Relaxed structures from a DFT study of the etch step *Al + *NH2 + HF(g) + NH3(g) → *Al-F + NH3(g) + NH3(g) (HF turning NH2 into NH3, with NH3 as the proton's relay) on AlN(0001), with NH2 on three in four of the top Al atoms and NH3 on the rest

They can include metastable forms, forms that only their symmetry keeps from distorting, and reference structures, such as a clean host or a free molecule. Many lattices were held, and may come from another functional. Learned potentials proposed many of the starting structures, and made any amorphous part.

A slab (48 Al, 1 F, 34 H and 59 N atoms), relaxed in r2SCAN+rVV10 with the first 57 atoms held:
142
Lattice="10.7517 0 0 -5.3759 9.3113 0 0 0 27.5" pbc="T T F"
H 1.787 0.009 6
H -0.886 1.552 6
H 1.786 3.095 6
H 7.163 3.113 6
H 4.49 4.656 6
H 1.787 6.216 6
H 7.163 6.199 6
H -0.885 7.759 6
H 1.787 9.303 6
N 7.169 0.002 7.022
N 4.48 1.552 7.023
N 9.854 1.552 7.022
N 1.793 3.106 7.022
N 7.169 3.103 7.022
N -0.896 4.656 7.023
N 4.478 4.656 7.022
N -3.583 6.209 7.023
N 1.793 6.206 7.022
N -0.897 7.76 7.023
N 4.48 7.759 7.023
N -3.583 9.31 7.023
Al 3.621 0.063 7.587
Al 0.896 1.552 7.617
Al 6.199 1.552 7.587
Al 3.62 3.041 7.587
Al -1.755 3.167 7.587
Al 0.823 4.656 7.587
Al 6.272 4.656 7.617
Al -1.755 6.144 7.587
Al 3.62 6.271 7.587
Al 0.896 7.76 7.617
Al 6.199 7.759 7.587
Al 3.621 9.248 7.587
N 3.584 0 9.482
N 8.96 0 9.482
N 0.896 1.552 9.482
N 6.272 1.552 9.482
N -1.792 3.104 9.482
N 3.584 3.104 9.482
N 0.896 4.656 9.482
N 6.272 4.656 9.482
N -1.792 6.207 9.482
N 3.584 6.207 9.482
N -4.48 7.759 9.482
N 0.896 7.759 9.482
Al 1.792 0 10.07
Al 7.168 0 10.07
Al -0.896 1.552 10.07
Al 4.48 1.552 10.07
Al 1.792 3.104 10.07
Al 7.168 3.104 10.07
Al -0.896 4.656 10.07
Al 4.48 4.656 10.07
Al -3.584 6.207 10.07
Al 1.792 6.207 10.07
Al -0.896 7.759 10.07
Al 4.48 7.759 10.07
N 1.793 0.005 11.948
N -0.889 1.549 11.946
N 7.167 3.112 11.946
N 7.162 6.206 11.948
N 1.788 9.306 11.944
N 4.478 1.554 11.954
N 1.789 3.102 11.953
N -0.895 4.656 11.955
N 4.482 4.653 11.953
N 1.793 6.21 11.951
N -0.891 7.757 11.951
N 4.48 7.757 11.957
Al 8.955 0.004 12.555
Al 0.898 1.552 12.583
Al 6.278 1.554 12.551
Al 3.578 3.107 12.571
Al 8.96 3.096 12.554
Al 0.902 4.658 12.569
Al 6.269 4.658 12.583
Al -1.801 6.207 12.554
Al 3.583 6.2 12.572
Al -4.474 7.764 12.565
Al 0.901 7.757 12.576
Al -1.792 9.309 12.557
N 8.949 0.003 14.429
N 6.282 1.557 14.421
N 8.963 3.094 14.43
N -1.807 6.207 14.438
N -4.473 7.776 14.445
N -1.778 9.302 14.44
N 0.899 1.548 14.46
N 3.573 3.1 14.456
N 0.896 4.666 14.452
N 6.269 4.661 14.461
N 3.586 6.2 14.458
N 0.894 7.756 14.455
Al 4.494 1.552 14.98
Al -0.904 4.653 14.969
Al -0.894 7.747 15.008
Al 4.478 7.767 14.976
Al 1.81 0.013 15.082
Al 7.164 0.004 15.068
Al 9.857 1.542 15.066
Al 1.776 3.106 15.091
Al 7.173 3.106 15.057
Al 4.481 4.643 15.093
Al 1.797 6.215 15.095
Al 7.149 6.216 15.085
F -0.9 7.675 16.725
N 2.011 0.114 16.917
N 7.058 0.061 16.92
N 9.911 1.421 16.921
N 4.583 1.503 16.904
N 1.62 3.156 16.93
N 7.249 3.171 16.918
N 4.509 4.502 16.935
N -1.016 4.62 16.907
N 7.003 6.243 16.933
N 1.827 6.322 16.935
N 4.499 7.833 16.904
H -1.902 4.103 17.144
H 5.433 0.952 17.174
H -0.018 1.933 17.241
H 4.674 2.467 17.245
H 6.386 3.608 17.246
H 5.322 7.297 17.23
H 4.556 8.841 17.173
H 3.714 1.082 17.258
H 7.229 2.249 17.344
H -0.205 4.1 17.264
H -1.048 5.555 17.306
H 3.623 7.434 17.256
H 1.486 8.446 17.288
H -2.741 8.74 17.328
H 7.906 0.348 17.396
H 9.14 1.859 17.414
H 1.782 4.026 17.417
H 3.663 4.219 17.41
H 7.173 5.359 17.401
H -3.179 6.932 17.408
H 1.194 0.188 17.511
H 1.978 2.375 17.468
H 4.996 5.202 17.483
H 2.46 5.78 17.505
H 0.999 6.547 17.469

A slab (48 Al, 1 F, 34 H and 59 N atoms), relaxed in r2SCAN+rVV10 with the first 57 atoms held:
142
Lattice="10.7517 0 0 -5.3759 9.3113 0 0 0 27.5" pbc="T T F"
H 1.787 0.009 6
H -0.886 1.552 6
H 1.786 3.095 6
H 7.163 3.113 6
H 4.49 4.656 6
H 1.787 6.216 6
H 7.163 6.199 6
H -0.885 7.759 6
H 1.787 9.303 6
N 7.169 0.002 7.022
N 4.48 1.552 7.023
N 9.854 1.552 7.022
N 1.793 3.106 7.022
N 7.169 3.103 7.022
N -0.896 4.656 7.023
N 4.478 4.656 7.022
N -3.583 6.209 7.023
N 1.793 6.206 7.022
N -0.897 7.76 7.023
N 4.48 7.759 7.023
N -3.583 9.31 7.023
Al 3.621 0.063 7.587
Al 0.896 1.552 7.617
Al 6.199 1.552 7.587
Al 3.62 3.041 7.587
Al -1.755 3.167 7.587
Al 0.823 4.656 7.587
Al 6.272 4.656 7.617
Al -1.755 6.144 7.587
Al 3.62 6.271 7.587
Al 0.896 7.76 7.617
Al 6.199 7.759 7.587
Al 3.621 9.248 7.587
N 3.584 0 9.482
N 8.96 0 9.482
N 0.896 1.552 9.482
N 6.272 1.552 9.482
N -1.792 3.104 9.482
N 3.584 3.104 9.482
N 0.896 4.656 9.482
N 6.272 4.656 9.482
N -1.792 6.207 9.482
N 3.584 6.207 9.482
N -4.48 7.759 9.482
N 0.896 7.759 9.482
Al 1.792 0 10.07
Al 7.168 0 10.07
Al -0.896 1.552 10.07
Al 4.48 1.552 10.07
Al 1.792 3.104 10.07
Al 7.168 3.104 10.07
Al -0.896 4.656 10.07
Al 4.48 4.656 10.07
Al -3.584 6.207 10.07
Al 1.792 6.207 10.07
Al -0.896 7.759 10.07
Al 4.48 7.759 10.07
N 1.792 0.005 11.949
N 1.786 3.099 11.947
N 4.486 4.654 11.948
N 1.792 6.212 11.944
N 7.163 6.205 11.948
N -0.89 7.759 11.95
N -0.894 1.547 11.953
N 4.481 1.554 11.954
N 7.171 3.109 11.95
N -0.897 4.653 11.957
N 4.479 7.762 11.957
N 1.789 9.31 11.95
Al 8.952 0.002 12.573
Al 0.893 1.551 12.583
Al 6.278 1.557 12.563
Al 3.576 3.109 12.557
Al 8.961 3.094 12.571
Al 0.903 4.659 12.557
Al 6.273 4.655 12.582
Al -1.798 6.209 12.55
Al 3.583 6.202 12.56
Al -4.476 7.763 12.564
Al 0.902 7.758 12.575
Al -1.793 9.31 12.555
N 6.276 1.567 14.442
N 3.566 3.108 14.433
N 0.901 4.664 14.433
N -1.797 6.212 14.431
N 3.581 6.198 14.434
N -4.475 7.769 14.442
N -1.782 9.307 14.438
N 0.892 1.547 14.461
N -1.779 3.092 14.459
N 6.277 4.655 14.46
N 0.897 7.755 14.453
N 3.564 9.304 14.461
Al 4.479 1.563 14.97
Al -0.892 4.664 14.965
Al 4.478 7.747 14.984
Al -0.893 7.755 15.01
Al 1.802 0.005 15.082
Al 7.145 0.001 15.086
Al 9.86 1.526 15.093
Al 1.775 3.106 15.067
Al 7.179 3.112 15.085
Al 4.483 4.647 15.066
Al -3.589 6.215 15.079
Al 1.793 6.206 15.084
F -0.939 7.726 16.729
N 1.978 0.086 16.921
N 9.869 1.315 16.927
N 4.39 1.645 16.897
N 1.599 3.126 16.922
N 7.309 3.194 16.932
N 4.495 4.518 16.923
N -0.869 4.679 16.904
N 1.854 6.182 16.927
N 7.08 6.216 16.93
N 4.546 7.634 16.911
N 1.663 9.221 16.929
H 3.49 1.204 17.176
H 4.412 2.659 17.163
H -0.046 4.098 17.183
H -1.751 4.269 17.24
H 5.414 7.109 17.164
H 5.161 1.142 17.327
H 1.644 2.167 17.263
H 3.687 5.012 17.302
H 5.296 4.992 17.332
H 7.246 5.28 17.294
H -0.766 5.627 17.264
H 3.711 7.149 17.259
H 4.586 8.583 17.289
H 0.875 8.693 17.289
H 1.116 0.155 17.45
H 9.055 0.936 17.393
H 7.958 2.545 17.361
H 2.347 3.604 17.415
H -3.024 6.83 17.407
H 1.628 7.024 17.437
H -2.807 8.7 17.356
H 7.1 0.765 17.468
H -0.401 1.953 17.547
H 6.478 3.259 17.507
H 1.52 5.389 17.454

A slab (48 Al, 1 F, 34 H and 59 N atoms), relaxed in r2SCAN+rVV10 with the first 57 atoms held:
142
Lattice="10.7517 0 0 -5.3759 9.3113 0 0 0 27.5" pbc="T T F"
H 1.787 0.009 6
H -0.886 1.552 6
H 1.786 3.095 6
H 7.163 3.113 6
H 4.49 4.656 6
H 1.787 6.216 6
H 7.163 6.199 6
H -0.885 7.759 6
H 1.787 9.303 6
N 7.169 0.002 7.022
N 4.48 1.552 7.023
N 9.854 1.552 7.022
N 1.793 3.106 7.022
N 7.169 3.103 7.022
N -0.896 4.656 7.023
N 4.478 4.656 7.022
N -3.583 6.209 7.023
N 1.793 6.206 7.022
N -0.897 7.76 7.023
N 4.48 7.759 7.023
N -3.583 9.31 7.023
Al 3.621 0.063 7.587
Al 0.896 1.552 7.617
Al 6.199 1.552 7.587
Al 3.62 3.041 7.587
Al -1.755 3.167 7.587
Al 0.823 4.656 7.587
Al 6.272 4.656 7.617
Al -1.755 6.144 7.587
Al 3.62 6.271 7.587
Al 0.896 7.76 7.617
Al 6.199 7.759 7.587
Al 3.621 9.248 7.587
N 3.584 0 9.482
N 8.96 0 9.482
N 0.896 1.552 9.482
N 6.272 1.552 9.482
N -1.792 3.104 9.482
N 3.584 3.104 9.482
N 0.896 4.656 9.482
N 6.272 4.656 9.482
N -1.792 6.207 9.482
N 3.584 6.207 9.482
N -4.48 7.759 9.482
N 0.896 7.759 9.482
Al 1.792 0 10.07
Al 7.168 0 10.07
Al -0.896 1.552 10.07
Al 4.48 1.552 10.07
Al 1.792 3.104 10.07
Al 7.168 3.104 10.07
Al -0.896 4.656 10.07
Al 4.48 4.656 10.07
Al -3.584 6.207 10.07
Al 1.792 6.207 10.07
Al -0.896 7.759 10.07
Al 4.48 7.759 10.07
N 1.787 3.099 11.949
N 7.168 3.11 11.949
N 4.486 4.657 11.947
N 1.789 6.211 11.945
N 1.79 9.308 11.946
N 1.792 0.004 11.952
N -0.892 1.548 11.951
N 4.479 1.553 11.953
N -0.897 4.654 11.957
N 7.165 6.206 11.951
N -0.893 7.759 11.953
N 4.481 7.761 11.958
Al 3.582 0 12.56
Al 8.954 0.003 12.567
Al 0.895 1.55 12.585
Al 6.278 1.554 12.557
Al 3.579 3.11 12.555
Al 8.96 3.095 12.564
Al 0.901 4.656 12.56
Al 6.273 4.657 12.582
Al -1.797 6.207 12.56
Al 3.58 6.204 12.558
Al -4.474 7.762 12.57
Al 0.9 7.76 12.572
N 3.595 0 14.447
N 6.279 1.556 14.432
N 3.577 3.112 14.43
N 8.966 3.09 14.445
N 0.9 4.657 14.438
N -1.793 6.207 14.447
N 3.573 6.203 14.433
N 0.894 7.762 14.448
N 0.898 1.544 14.466
N 6.276 4.661 14.46
N -4.474 7.767 14.453
N 3.57 9.309 14.45
Al 4.486 1.569 14.973
Al -0.892 4.649 14.979
Al -0.891 7.755 15.012
Al 4.474 7.75 14.978
Al 1.806 0.005 15.09
Al 7.16 0.002 15.079
Al 9.861 1.535 15.084
Al 1.788 3.105 15.07
Al 7.172 3.111 15.071
Al 4.479 4.657 15.065
Al 1.785 6.212 15.079
Al 7.162 6.211 15.094
F -0.888 7.759 16.733
N 2.002 0.068 16.927
N 7.043 0.055 16.928
N 9.903 1.368 16.934
N 4.512 1.662 16.904
N 1.698 3.111 16.928
N 7.255 3.154 16.929
N -0.911 4.571 16.917
N 4.484 4.597 16.923
N 1.812 6.219 16.932
N 7.075 6.219 16.943
N 4.475 7.731 16.911
H 1.795 2.143 17.242
H 4.502 2.673 17.165
H -1.773 4.05 17.192
H -0.06 4.052 17.211
H 5.313 7.215 17.229
H 3.617 7.258 17.238
H 4.51 8.722 17.218
H 3.672 1.2 17.273
H 5.366 1.216 17.263
H 7.244 2.199 17.288
H 3.678 5.074 17.321
H 5.277 5.126 17.283
H -0.916 5.496 17.342
H 0.979 8.74 17.33
H -2.672 8.758 17.313
H 9.076 1.702 17.417
H -0.081 1.877 17.362
H 2.465 3.588 17.393
H 6.438 3.582 17.355
H 1.614 5.334 17.384
H 7.335 5.352 17.4
H 1.2 6.896 17.368
H -3.158 6.955 17.406
H 1.19 0.041 17.532
H 2.495 9.301 17.505

A slab (48 Al, 1 F, 34 H and 59 N atoms), relaxed in r2SCAN+rVV10 with the first 57 atoms held:
142
Lattice="10.7517 0 0 -5.3759 9.3113 0 0 0 27.5" pbc="T T F"
H 1.787 0.009 6
H -0.886 1.552 6
H 1.786 3.095 6
H 7.163 3.113 6
H 4.49 4.656 6
H 1.787 6.216 6
H 7.163 6.199 6
H -0.885 7.759 6
H 1.787 9.303 6
N 7.169 0.002 7.022
N 4.48 1.552 7.023
N 9.854 1.552 7.022
N 1.793 3.106 7.022
N 7.169 3.103 7.022
N -0.896 4.656 7.023
N 4.478 4.656 7.022
N -3.583 6.209 7.023
N 1.793 6.206 7.022
N -0.897 7.76 7.023
N 4.48 7.759 7.023
N -3.583 9.31 7.023
Al 3.621 0.063 7.587
Al 0.896 1.552 7.617
Al 6.199 1.552 7.587
Al 3.62 3.041 7.587
Al -1.755 3.167 7.587
Al 0.823 4.656 7.587
Al 6.272 4.656 7.617
Al -1.755 6.144 7.587
Al 3.62 6.271 7.587
Al 0.896 7.76 7.617
Al 6.199 7.759 7.587
Al 3.621 9.248 7.587
N 3.584 0 9.482
N 8.96 0 9.482
N 0.896 1.552 9.482
N 6.272 1.552 9.482
N -1.792 3.104 9.482
N 3.584 3.104 9.482
N 0.896 4.656 9.482
N 6.272 4.656 9.482
N -1.792 6.207 9.482
N 3.584 6.207 9.482
N -4.48 7.759 9.482
N 0.896 7.759 9.482
Al 1.792 0 10.07
Al 7.168 0 10.07
Al -0.896 1.552 10.07
Al 4.48 1.552 10.07
Al 1.792 3.104 10.07
Al 7.168 3.104 10.07
Al -0.896 4.656 10.07
Al 4.48 4.656 10.07
Al -3.584 6.207 10.07
Al 1.792 6.207 10.07
Al -0.896 7.759 10.07
Al 4.48 7.759 10.07
N 1.793 0.005 11.949
N -0.889 1.549 11.946
N 7.167 3.112 11.946
N 7.162 6.206 11.949
N 1.788 9.306 11.944
N 4.478 1.554 11.955
N 1.788 3.102 11.953
N -0.895 4.656 11.956
N 4.482 4.653 11.953
N 1.793 6.21 11.951
N -0.891 7.756 11.951
N 4.48 7.756 11.958
Al 8.955 0.003 12.555
Al 0.898 1.552 12.583
Al 6.278 1.554 12.551
Al 3.578 3.107 12.571
Al 8.96 3.096 12.554
Al 0.902 4.658 12.569
Al 6.269 4.658 12.584
Al -1.801 6.207 12.555
Al 3.583 6.2 12.572
Al -4.474 7.764 12.566
Al 0.901 7.757 12.575
Al -1.792 9.309 12.557
N 8.949 0.003 14.429
N 6.282 1.557 14.42
N 8.964 3.094 14.43
N -1.807 6.207 14.439
N -4.473 7.776 14.446
N -1.777 9.301 14.44
N 0.9 1.548 14.461
N 3.573 3.099 14.456
N 0.896 4.665 14.454
N 6.269 4.661 14.462
N 3.585 6.199 14.459
N 0.894 7.756 14.455
Al 4.494 1.551 14.978
Al -0.904 4.652 14.969
Al -0.894 7.746 15.009
Al 4.478 7.767 14.976
Al 1.81 0.013 15.082
Al 7.164 0.004 15.068
Al 9.857 1.541 15.065
Al 1.777 3.105 15.093
Al 7.173 3.105 15.057
Al 4.481 4.643 15.094
Al 1.797 6.215 15.096
Al 7.148 6.216 15.087
F -0.898 7.674 16.726
N 2.015 0.113 16.917
N 7.057 0.061 16.92
N 9.912 1.419 16.92
N 4.585 1.504 16.902
N 1.62 3.153 16.932
N 7.251 3.17 16.917
N 4.51 4.501 16.936
N -1.017 4.617 16.906
N 7.001 6.241 16.935
N 1.831 6.322 16.937
N 4.496 7.833 16.903
H -1.903 4.101 17.142
H 5.434 0.952 17.172
H -0.017 1.932 17.239
H 4.676 2.468 17.241
H 6.388 3.605 17.246
H 5.317 7.294 17.231
H 4.557 8.841 17.172
H 3.715 1.083 17.256
H 7.231 2.246 17.342
H -0.206 4.096 17.263
H -1.048 5.552 17.307
H 3.618 7.436 17.254
H 1.481 8.447 17.287
H -2.733 8.74 17.325
H 7.906 0.344 17.396
H 9.141 1.855 17.415
H 1.781 4.021 17.423
H 3.666 4.214 17.414
H 7.173 5.358 17.402
H -3.187 6.933 17.413
H 1.199 0.183 17.514
H 1.976 2.37 17.468
H 5 5.197 17.484
H 2.462 5.774 17.502
H 1.001 6.542 17.472

A slab (48 Al, 1 F, 34 H and 59 N atoms), relaxed in r2SCAN+rVV10 with the first 57 atoms held:
142
Lattice="10.7517 0 0 -5.3759 9.3113 0 0 0 27.5" pbc="T T F"
H 1.787 0.009 6
H -0.886 1.552 6
H 1.786 3.095 6
H 7.163 3.113 6
H 4.49 4.656 6
H 1.787 6.216 6
H 7.163 6.199 6
H -0.885 7.759 6
H 1.787 9.303 6
N 7.169 0.002 7.022
N 4.48 1.552 7.023
N 9.854 1.552 7.022
N 1.793 3.106 7.022
N 7.169 3.103 7.022
N -0.896 4.656 7.023
N 4.478 4.656 7.022
N -3.583 6.209 7.023
N 1.793 6.206 7.022
N -0.897 7.76 7.023
N 4.48 7.759 7.023
N -3.583 9.31 7.023
Al 3.621 0.063 7.587
Al 0.896 1.552 7.617
Al 6.199 1.552 7.587
Al 3.62 3.041 7.587
Al -1.755 3.167 7.587
Al 0.823 4.656 7.587
Al 6.272 4.656 7.617
Al -1.755 6.144 7.587
Al 3.62 6.271 7.587
Al 0.896 7.76 7.617
Al 6.199 7.759 7.587
Al 3.621 9.248 7.587
N 3.584 0 9.482
N 8.96 0 9.482
N 0.896 1.552 9.482
N 6.272 1.552 9.482
N -1.792 3.104 9.482
N 3.584 3.104 9.482
N 0.896 4.656 9.482
N 6.272 4.656 9.482
N -1.792 6.207 9.482
N 3.584 6.207 9.482
N -4.48 7.759 9.482
N 0.896 7.759 9.482
Al 1.792 0 10.07
Al 7.168 0 10.07
Al -0.896 1.552 10.07
Al 4.48 1.552 10.07
Al 1.792 3.104 10.07
Al 7.168 3.104 10.07
Al -0.896 4.656 10.07
Al 4.48 4.656 10.07
Al -3.584 6.207 10.07
Al 1.792 6.207 10.07
Al -0.896 7.759 10.07
Al 4.48 7.759 10.07
N 1.792 0.005 11.949
N 1.785 3.099 11.947
N 4.485 4.654 11.948
N 1.792 6.212 11.945
N 7.162 6.205 11.949
N -0.894 1.547 11.953
N 4.48 1.554 11.955
N 7.171 3.109 11.951
N -0.897 4.653 11.957
N -0.89 7.758 11.95
N 4.479 7.762 11.958
N 1.788 9.31 11.95
Al 8.952 0.002 12.573
Al 0.893 1.551 12.583
Al 6.278 1.557 12.563
Al 3.576 3.11 12.557
Al 8.961 3.094 12.571
Al 0.903 4.659 12.558
Al 6.272 4.655 12.582
Al -1.799 6.209 12.551
Al 3.583 6.202 12.56
Al -4.476 7.763 12.564
Al 0.902 7.758 12.575
Al -1.793 9.31 12.556
N 6.276 1.567 14.442
N 3.566 3.108 14.432
N 0.901 4.664 14.434
N -1.797 6.212 14.432
N 3.581 6.197 14.435
N -4.476 7.769 14.443
N -1.782 9.307 14.439
N 0.892 1.546 14.461
N -1.779 3.092 14.458
N 6.277 4.655 14.461
N 0.897 7.754 14.454
N 3.563 9.304 14.461
Al 4.479 1.563 14.97
Al -0.893 4.663 14.964
Al 4.477 7.747 14.984
Al -0.892 7.754 15.011
Al 1.802 0.005 15.082
Al 7.144 0 15.086
Al 9.86 1.525 15.092
Al 1.774 3.106 15.067
Al 7.179 3.112 15.085
Al 4.483 4.647 15.066
Al 1.793 6.205 15.086
Al 7.162 6.215 15.08
F -0.938 7.725 16.731
N 1.983 0.083 16.921
N 9.868 1.31 16.925
N 4.39 1.647 16.896
N 1.596 3.123 16.922
N 7.311 3.194 16.932
N 4.498 4.516 16.923
N -0.871 4.677 16.902
N 1.855 6.179 16.929
N 7.076 6.215 16.931
N 4.542 7.632 16.91
N 1.661 9.22 16.929
H 3.488 1.211 17.175
H 4.416 2.663 17.159
H -0.049 4.095 17.182
H -1.755 4.265 17.235
H 5.41 7.106 17.163
H 5.158 1.141 17.326
H 1.639 2.163 17.261
H 3.688 5.005 17.306
H 5.297 4.995 17.329
H 7.247 5.28 17.297
H -0.77 5.624 17.264
H 3.707 7.147 17.257
H 4.584 8.581 17.289
H -2.789 8.704 17.349
H 0.873 8.691 17.287
H 9.051 0.93 17.388
H 7.958 2.543 17.361
H 2.342 3.599 17.42
H -3.038 6.835 17.413
H 1.624 7.02 17.44
H 1.125 0.14 17.458
H 7.096 0.763 17.47
H -0.406 1.948 17.549
H 6.48 3.261 17.506
H 1.517 5.385 17.452

A slab (48 Al, 1 F, 34 H and 59 N atoms), relaxed in r2SCAN+rVV10 with the first 57 atoms held:
142
Lattice="10.7517 0 0 -5.3759 9.3113 0 0 0 27.5" pbc="T T F"
H 1.787 0.009 6
H -0.886 1.552 6
H 1.786 3.095 6
H 7.163 3.113 6
H 4.49 4.656 6
H 1.787 6.216 6
H 7.163 6.199 6
H -0.885 7.759 6
H 1.787 9.303 6
N 7.169 0.002 7.022
N 4.48 1.552 7.023
N 9.854 1.552 7.022
N 1.793 3.106 7.022
N 7.169 3.103 7.022
N -0.896 4.656 7.023
N 4.478 4.656 7.022
N -3.583 6.209 7.023
N 1.793 6.206 7.022
N -0.897 7.76 7.023
N 4.48 7.759 7.023
N -3.583 9.31 7.023
Al 3.621 0.063 7.587
Al 0.896 1.552 7.617
Al 6.199 1.552 7.587
Al 3.62 3.04 7.587
Al -1.755 3.167 7.587
Al 0.823 4.656 7.587
Al 6.272 4.656 7.617
Al -1.755 6.144 7.587
Al 3.62 6.271 7.587
Al 0.896 7.76 7.617
Al 6.199 7.759 7.587
Al 3.621 9.248 7.587
N 3.584 0 9.482
N 8.96 0 9.482
N 0.896 1.552 9.482
N 6.272 1.552 9.482
N -1.792 3.104 9.482
N 3.584 3.104 9.482
N 0.896 4.656 9.482
N 6.272 4.656 9.482
N -1.792 6.208 9.482
N 3.584 6.208 9.482
N -4.48 7.759 9.482
N 0.896 7.759 9.482
Al 1.792 0 10.07
Al 7.168 0 10.07
Al -0.896 1.552 10.07
Al 4.48 1.552 10.07
Al 1.792 3.104 10.07
Al 7.168 3.104 10.07
Al -0.896 4.656 10.07
Al 4.48 4.656 10.07
Al -3.584 6.208 10.07
Al 1.792 6.208 10.07
Al -0.896 7.759 10.07
Al 4.48 7.759 10.07
N 1.792 0.006 11.946
N 7.163 -0.001 11.948
N -0.892 1.547 11.95
N 1.787 3.101 11.949
N 1.794 6.213 11.948
N 7.16 6.205 11.945
N -0.89 7.757 11.947
N 4.481 1.555 11.957
N 7.17 3.11 11.95
N -0.895 4.653 11.956
N 4.484 4.651 11.95
N 4.478 7.758 11.957
Al -1.801 6.209 12.546
Al 8.952 0.002 12.567
Al 0.895 1.552 12.581
Al 6.279 1.558 12.565
Al 3.576 3.107 12.567
Al 8.962 3.094 12.566
Al 0.904 4.66 12.561
Al 6.271 4.655 12.583
Al 3.585 6.198 12.566
Al -4.475 7.764 12.558
Al 0.901 7.76 12.575
Al -1.792 9.308 12.553
N 6.279 1.57 14.444
N 0.903 4.674 14.441
N -1.806 6.211 14.423
N 3.591 6.189 14.449
N -4.473 7.775 14.433
N -1.782 9.3 14.432
N 3.565 9.304 14.446
N 0.896 1.55 14.457
N -1.776 3.092 14.45
N 3.562 3.099 14.45
N 6.272 4.657 14.46
N 0.895 7.759 14.454
Al 4.481 1.552 14.973
Al -0.896 4.666 14.955
Al -0.896 7.751 15.009
Al 4.482 7.755 14.971
Al 1.804 0.009 15.074
Al 7.149 0.008 15.09
Al 9.861 1.526 15.086
Al 1.765 3.109 15.079
Al 7.183 3.116 15.081
Al 4.485 4.632 15.085
Al 1.804 6.221 15.079
Al 7.154 6.218 15.073
F -0.964 7.652 16.724
N 1.973 0.113 16.913
N 6.965 0.063 16.916
N 9.902 1.322 16.921
N 4.455 1.471 16.893
N 1.545 3.141 16.918
N 7.326 3.233 16.926
N 4.538 4.445 16.924
N -0.943 4.709 16.892
N 7.011 6.233 16.922
N 1.834 6.4 16.917
N 4.54 7.719 16.895
H 5.199 0.811 17.18
H 3.52 1.111 17.172
H -0.149 4.139 17.223
H -1.846 4.282 17.17
H -0.892 5.661 17.248
H 5.38 7.161 17.171
H 3.662 7.311 17.238
H 4.633 8.695 17.211
H 4.621 2.413 17.265
H 7.155 5.3 17.3
H 1.107 0.24 17.425
H 7.124 0.906 17.447
H 9.049 1.066 17.4
H 1.812 2.291 17.405
H 7.926 2.581 17.411
H 6.463 3.364 17.444
H 3.678 4.24 17.415
H -3.097 6.843 17.411
H 1 6.758 17.368
H -2.859 8.701 17.368
H -0.315 1.984 17.471
H 1.844 3.938 17.46
H 5.071 5.119 17.462
H 2.286 5.747 17.541
H 1.801 8.559 17.474

A slab (48 Al, 1 F, 34 H and 59 N atoms), relaxed in r2SCAN+rVV10 with the first 57 atoms held:
142
Lattice="10.7517 0 0 -5.3759 9.3113 0 0 0 27.5" pbc="T T F"
H 1.787 0.009 6
H -0.886 1.552 6
H 1.786 3.095 6
H 7.163 3.113 6
H 4.49 4.656 6
H 1.787 6.216 6
H 7.163 6.199 6
H -0.885 7.759 6
H 1.787 9.303 6
N 7.169 0.002 7.022
N 4.48 1.552 7.023
N 9.854 1.552 7.022
N 1.793 3.106 7.022
N 7.169 3.103 7.022
N -0.896 4.656 7.023
N 4.478 4.656 7.022
N -3.583 6.209 7.023
N 1.793 6.206 7.022
N -0.897 7.76 7.023
N 4.48 7.759 7.023
N -3.583 9.31 7.023
Al 3.621 0.063 7.587
Al 0.896 1.552 7.617
Al 6.199 1.552 7.587
Al 3.62 3.041 7.587
Al -1.755 3.167 7.587
Al 0.823 4.656 7.587
Al 6.272 4.656 7.617
Al -1.755 6.144 7.587
Al 3.62 6.271 7.587
Al 0.896 7.76 7.617
Al 6.199 7.759 7.587
Al 3.621 9.248 7.587
N 3.584 0 9.482
N 8.96 0 9.482
N 0.896 1.552 9.482
N 6.272 1.552 9.482
N -1.792 3.104 9.482
N 3.584 3.104 9.482
N 0.896 4.656 9.482
N 6.272 4.656 9.482
N -1.792 6.207 9.482
N 3.584 6.207 9.482
N -4.48 7.759 9.482
N 0.896 7.759 9.482
Al 1.792 0 10.07
Al 7.168 0 10.07
Al -0.896 1.552 10.07
Al 4.48 1.552 10.07
Al 1.792 3.104 10.07
Al 7.168 3.104 10.07
Al -0.896 4.656 10.07
Al 4.48 4.656 10.07
Al -3.584 6.207 10.07
Al 1.792 6.207 10.07
Al -0.896 7.759 10.07
Al 4.48 7.759 10.07
N 1.792 0.007 11.946
N 7.163 -0.001 11.949
N -0.892 1.548 11.95
N 1.787 3.102 11.95
N 1.794 6.213 11.949
N 7.16 6.205 11.945
N -0.89 7.757 11.947
N 4.481 1.555 11.957
N 7.17 3.11 11.95
N -0.895 4.653 11.956
N 4.483 4.651 11.951
N 4.478 7.758 11.957
Al -1.801 6.209 12.546
Al 8.952 0.002 12.567
Al 0.895 1.552 12.581
Al 6.279 1.558 12.565
Al 3.576 3.107 12.569
Al 8.962 3.094 12.567
Al 0.904 4.661 12.562
Al 6.271 4.655 12.583
Al 3.585 6.198 12.567
Al -4.475 7.765 12.557
Al 0.901 7.76 12.576
Al -1.792 9.308 12.552
N 6.278 1.571 14.444
N 0.902 4.675 14.443
N -1.807 6.212 14.424
N -4.473 7.775 14.432
N -1.783 9.301 14.432
N 3.564 9.305 14.447
N 0.895 1.55 14.457
N -1.776 3.093 14.451
N 3.562 3.099 14.452
N 6.271 4.657 14.46
N 3.592 6.19 14.45
N 0.895 7.759 14.454
Al 4.481 1.552 14.975
Al -0.897 4.667 14.956
Al -0.897 7.751 15.009
Al 4.483 7.757 14.971
Al 1.804 0.01 15.073
Al 7.148 0.008 15.09
Al 9.861 1.528 15.086
Al 1.764 3.11 15.08
Al 7.183 3.116 15.081
Al 4.484 4.632 15.087
Al 1.805 6.222 15.081
Al 7.152 6.219 15.072
F -0.964 7.648 16.723
N 1.966 0.119 16.913
N 6.961 0.058 16.916
N 9.897 1.327 16.922
N 4.457 1.46 16.895
N 1.543 3.152 16.918
N 7.318 3.235 16.926
N 4.527 4.442 16.925
N -0.953 4.715 16.894
N 7.003 6.233 16.921
N 1.847 6.394 16.92
N 4.543 7.727 16.894
H 5.205 0.798 17.173
H 3.523 1.098 17.171
H -0.162 4.146 17.232
H -1.857 4.288 17.17
H -0.903 5.668 17.248
H 5.38 7.166 17.171
H 3.664 7.328 17.242
H 4.641 8.705 17.207
H 4.625 2.396 17.277
H 7.136 5.297 17.297
H 1.098 0.272 17.413
H 9.043 1.069 17.398
H 1.824 2.321 17.428
H 7.911 2.581 17.418
H 6.451 3.37 17.436
H 1.811 3.974 17.442
H 3.667 4.199 17.398
H 1.014 6.721 17.395
H -3.103 6.837 17.415
H -2.887 8.701 17.382
H 7.13 0.894 17.455
H -0.325 1.993 17.472
H 5.035 5.118 17.482
H 2.344 5.756 17.525
H 1.789 8.546 17.465
